Relaxed structures: amorphous Ga40Sn34Zn26 oxide

A learned potential made each cell by melting and quenching, and DFT then relaxed it at 0 K.

A cell of the glass, with its volume free (Ga16O62Sn14Zn10), relaxed in r2SCAN+rVV10:
102
Lattice="10.7125 0 0 0 10.7125 0 0 0 10.7125" pbc="T T T"
O 4.864 7.932 0.046
O 2.387 9.498 0.131
O 1.821 3.871 0.214
O 7.969 2.03 0.416
Ga 7.136 3.776 0.394
Ga 0.589 9.737 0.495
O 6.628 5.644 0.63
O 10.229 8.36 0.9
O 5.495 3.007 1.046
O 5.071 10.627 0.976
Sn 3.065 0.399 1.166
O 3.955 5.453 1.371
O 0.256 5.564 1.389
Zn 6.45 1.294 1.467
O 7.123 9.564 1.619
O 1.127 0.02 2.026
Zn 1.085 3.901 2.01
O 8.202 4.254 1.969
O 2.813 2.153 2.147
O 8.537 7.083 2.061
Sn 4.191 3.605 2.436
O 1.874 7.721 2.391
Sn 10.634 7.082 2.536
O 10.564 2.599 2.627
Sn 7.077 5.826 2.626
Ga 8.406 8.838 2.708
Ga 5.386 9.426 2.662
Ga 8.811 2.778 2.904
Sn 3.503 6.7 2.893
O 5.33 7.544 2.856
O 3.527 10.131 3.049
O 7.224 1.884 3.151
O 2.591 4.769 3.326
Zn 1.139 1.509 3.381
Zn 1.699 9.376 3.449
O 5.668 4.638 3.511
O 10.107 8.826 3.501
O 5.773 10.608 4.035
O 4.611 2.437 4.173
O 0.043 6.035 4.249
O 7.45 8.679 4.296
O 7.89 5.816 4.475
Sn 6.486 3.078 4.722
O 9.054 0.156 4.801
Sn 4.018 0.588 4.846
O 8.626 3.144 4.834
O 2.997 7.08 4.819
O 2.106 1.315 4.968
Sn 1.759 5.473 5.136
Zn 9.516 4.802 5.239
Ga 7.235 10.441 5.159
O 1.257 9.242 5.341
Ga 10.121 9.395 5.389
O 0.73 3.756 5.542
Ga 7.685 7.291 5.522
O 6.743 1.435 5.994
O 4.1 9.63 5.953
Zn 9.131 1.613 6.091
O 3.291 4.587 6.19
O 9.304 7.899 6.332
Ga 2.651 8.466 6.309
Sn 2.193 2.776 6.507
O 6.292 3.929 6.586
O 3.911 1.631 6.779
O 6.503 7.008 6.849
O 7.094 9.632 6.841
O 1.332 6.519 6.916
Zn 5.395 8.58 7.125
O 9.95 10.405 7.133
O 9.306 5.186 7.154
O 3.698 7.525 7.574
Ga 10.343 6.695 7.668
Sn 6.647 2.411 7.826
O 1.22 1.625 7.868
O 8.657 2.14 7.931
Zn 6.444 5.447 7.871
Sn 3.083 5.636 7.999
O 2.347 9.789 8.043
Sn 8.552 9.186 8.111
Ga 0.71 10.592 8.214
O 2.047 3.92 8.287
Sn 3.846 0.556 8.477
Ga 9.294 4.095 8.687
O 10.208 8.226 8.77
O 4.98 9.662 8.843
O 4.825 5.319 8.995
O 5.435 1.657 9.099
O 7.421 4.085 9.178
O 10.148 5.7 9.481
O 7.543 7.944 9.489
Zn 3.241 8.353 9.512
O 7.871 10.539 9.508
Ga 1.438 2.663 9.567
O 10.256 2.889 9.746
O 2.323 6.549 9.679
Ga 9.073 1.349 9.808
O 10.616 0.177 9.908
O 2.79 1.339 10.035
Zn 9.166 7.254 10.394
Sn 6.311 9.34 10.37
Ga 1.058 5.487 10.451
Ga 4.979 6.103 10.66

A cell of the glass, with its volume free (Ga16O60Sn13Zn10), relaxed in r2SCAN+rVV10:
99
Lattice="10.6387 0 0 0 10.6387 0 0 0 10.6387" pbc="T T T"
Ga 6.889 5.739 0.009
O 4.675 2.048 0.081
O 7.61 4.013 0.252
O 1.055 1.513 0.37
Ga 3.574 4.46 0.496
O 5.133 9.662 0.528
Ga 2.927 1.555 0.636
Ga 1.215 6.823 0.573
O 9.699 9.905 0.737
O 9.084 2.25 0.954
Sn 3.15 9.303 1.03
Ga 5.503 0.775 1.155
O 10.168 6.327 1.202
O 0.543 3.926 1.321
Sn 9.252 4.454 1.421
O 2.672 5.898 1.357
O 1.236 8.544 1.606
O 7.497 8.84 1.569
Sn 10.268 0.856 1.675
O 3.107 3.141 1.711
O 7.69 5.999 1.735
Zn 8.983 7.69 1.777
O 3.406 0.417 2.065
O 6.406 0.725 2.744
O 3.681 8.405 2.715
Sn 1.645 3.383 3.038
Ga 3.403 6.566 3.015
Ga 7.6 9.944 3.025
O 0.79 1.538 3.121
O 8.5 3.844 3.211
O 5.31 6.527 3.249
O 9.091 0.376 3.367
O 5.718 3.662 3.381
Ga 0.724 8.414 3.41
Sn 6.829 5.339 3.452
Zn 7.124 2.255 3.592
O 9.544 8.207 3.696
Zn 2.685 0.538 3.883
O 3.023 4.879 3.895
O 1.652 6.929 3.873
Zn 5.079 8.569 4.067
O 0.402 4.491 4.19
O 6.949 8.895 4.405
O 2.791 2.384 4.475
O 1.109 9.895 4.556
O 8.233 5.942 4.741
Ga 10.158 0.329 4.926
Sn 4.317 3.601 4.881
O 4.057 10.216 4.992
Sn 9.419 3.833 5.207
O 7.855 2.519 5.336
O 3.908 7.367 5.263
Sn 8.404 7.867 5.403
Sn 1.688 5.644 5.467
O 10.419 2.001 5.68
Zn 2.63 8.887 5.677
O 5.364 2.234 5.877
O 5.817 4.806 5.909
O 8.963 9.892 6.065
Ga 4.735 0.539 6.393
O 3.211 4.546 6.452
O 1.414 7.362 6.471
Sn 4.903 6.435 6.643
Ga 6.839 3.301 6.706
O 0.373 4.706 6.724
O 6.596 7.51 6.835
O 8.545 4.25 7.023
O 9.199 7.232 7.176
O 6.138 0.068 7.518
O 3.096 9.415 7.52
Ga 7.935 10.512 7.5
Zn 10.305 2.212 7.566
O 3.724 1.386 7.768
Zn 2.797 3.205 7.83
Sn 9.837 5.477 8.174
O 3.742 6.68 8.186
Sn 1.942 7.896 8.32
Ga 2.25 0.244 8.438
O 1.332 1.953 8.401
Ga 7.651 7.501 8.37
O 8.999 1.084 8.502
O 6.626 2.816 8.477
O 0.775 9.594 8.48
Zn 5.316 1.383 8.978
O 8.093 9.235 8.961
O 9.945 3.669 9.29
O 8.291 6.056 9.348
O 0.685 6.542 9.286
Zn 9.95 9.925 9.541
O 2.53 3.909 9.698
Sn 8.053 2.349 9.844
Zn 4.478 7.051 9.925
O 6.357 7.537 9.891
Ga 0.887 3.128 10.124
O 2.892 0.002 10.157
O 2.742 7.868 10.259
O 6.934 0.697 10.425
Ga 6.875 9.327 10.53
O 5.083 5.334 10.633
